Relaxed point defects in TaN20W11Ti8 (P4mm)

Each is one defect in a periodic cell, named by the atoms that it adds and removes. Nearby atoms may have rearranged, and its site needn't be the most stable one. Unless it was free, the lattice is the bulk crystal's, which may come from another functional.

One N vacancy (N79Ta4Ti32W44), relaxed in r2SCAN:
159
Lattice="8.3095 0 0 8.3095 8.3095 0 16.6189 16.6189 24.9658" pbc="T T T"
Ta 2.074 2.074 0.054
Ta 6.236 2.074 0.054
Ta 6.236 6.236 0.054
Ta 10.383 6.236 0.054
W 4.155 2.077 2.043
W 8.309 2.077 2.042
W 6.233 4.155 2.043
W 10.386 4.155 2.043
W 8.309 6.232 2.042
W 12.464 6.233 2.043
W 10.387 8.309 2.042
W 14.542 8.309 2.042
N 4.155 4.155 2.081
N 8.309 4.155 2.082
N 8.309 8.309 2.084
N 12.464 8.309 2.082
N 6.232 4.155 4.098
N 10.387 4.155 4.098
W 6.233 6.233 4.098
N 8.309 6.232 4.097
W 10.386 6.233 4.098
N 12.464 6.232 4.098
N 10.387 8.309 4.097
N 14.541 8.309 4.097
W 10.386 10.386 4.098
N 12.464 10.387 4.098
W 14.542 10.386 4.098
N 16.619 10.387 4.097
N 4.155 4.155 6.134
W 6.232 4.155 6.128
N 8.309 4.155 6.134
W 10.386 4.155 6.128
W 8.309 6.232 6.127
W 12.464 6.232 6.128
N 8.309 8.309 6.135
W 10.387 8.309 6.127
N 12.464 8.309 6.134
W 14.541 8.309 6.127
W 12.464 10.386 6.128
W 16.619 10.387 6.127
W 6.228 6.228 8.184
N 8.309 6.231 8.176
W 10.391 6.228 8.184
N 12.464 6.231 8.179
N 10.388 8.309 8.176
N 14.541 8.309 8.176
W 10.391 10.391 8.184
N 12.464 10.388 8.179
W 14.537 10.391 8.184
N 16.619 10.388 8.176
N 14.54 12.464 8.179
N 18.697 12.464 8.179
N 8.309 8.309 10.239
W 10.392 8.309 10.2
N 12.464 8.309 10.23
W 14.536 8.309 10.2
W 12.464 10.388 10.212
W 16.619 10.392 10.2
N 12.464 12.464 10.232
W 14.541 12.464 10.212
N 16.619 12.464 10.23
W 18.697 12.464 10.212
W 16.619 14.536 10.2
W 20.774 14.541 10.212
N 10.383 8.309 12.256
N 14.546 8.309 12.256
W 10.383 10.383 12.309
N 12.464 10.386 12.263
W 14.546 10.383 12.309
N 16.619 10.383 12.256
N 14.543 12.464 12.263
N 18.695 12.464 12.263
W 14.546 14.546 12.309
N 16.619 14.546 12.256
W 18.692 14.546 12.309
N 20.774 14.543 12.263
W 16.619 10.429 14.229
W 16.619 14.5 14.229
W 18.738 16.619 14.229
W 22.809 16.619 14.229
W 12.464 10.402 14.272
N 12.464 12.464 14.314
W 14.527 12.464 14.272
N 16.619 12.464 14.335
W 18.711 12.464 14.272
W 20.774 14.527 14.272
N 20.774 16.619 14.335
Ti 16.619 16.619 16.094
Ti 12.464 12.464 16.439
N 14.543 12.464 16.427
Ti 16.619 12.464 16.436
N 18.695 12.464 16.427
N 20.774 14.543 16.427
Ti 14.56 14.56 16.437
N 16.619 14.552 16.42
Ti 18.678 14.56 16.437
N 18.686 16.619 16.42
Ti 20.774 16.619 16.436
N 22.861 16.619 16.42
Ti 18.678 18.678 16.437
N 20.774 18.695 16.427
Ti 22.87 18.678 16.437
N 24.928 18.686 16.42
Ti 14.544 12.464 18.53
Ti 18.694 12.464 18.53
N 14.541 14.541 18.536
N 18.697 14.541 18.536
Ti 20.774 14.544 18.53
N 16.619 16.619 18.517
N 18.697 18.697 18.536
Ti 20.774 18.694 18.53
N 22.85 18.697 18.536
N 12.464 12.464 18.575
N 16.619 12.464 18.556
Ti 16.619 14.556 18.569
Ti 18.682 16.619 18.569
N 20.774 16.619 18.556
Ti 22.866 16.619 18.569
Ti 24.928 18.682 18.569
Ti 14.547 14.547 20.656
N 16.619 14.545 20.712
Ti 18.691 14.547 20.656
N 20.774 14.543 20.7
Ti 16.619 16.619 20.71
N 18.693 16.619 20.712
Ti 20.774 16.619 20.693
N 22.855 16.619 20.712
Ti 18.691 18.691 20.656
N 20.774 18.695 20.7
Ti 22.856 18.691 20.656
N 24.928 18.693 20.712
Ti 20.774 20.774 20.709
N 22.853 20.774 20.7
Ti 24.928 20.774 20.693
N 27.004 20.774 20.7
N 16.619 16.619 22.742
N 20.774 16.619 22.726
N 20.774 20.774 22.716
N 24.928 20.774 22.726
N 18.698 18.698 22.866
N 22.849 18.698 22.866
N 22.849 22.849 22.866
N 27.008 22.849 22.866
Ti 18.694 16.619 22.981
Ti 22.853 16.619 22.981
Ti 20.774 18.69 23
Ti 24.928 18.694 22.981
Ti 22.857 20.774 23
Ti 27 20.774 23
Ti 24.928 22.853 22.981
Ti 29.083 22.857 23
N 18.697 16.619 24.959
N 22.851 16.619 24.959
N 20.774 18.696 24.961
N 24.928 18.697 24.959
N 22.851 20.774 24.961
N 27.006 20.774 24.961
N 24.928 22.851 24.959
N 29.083 22.851 24.961
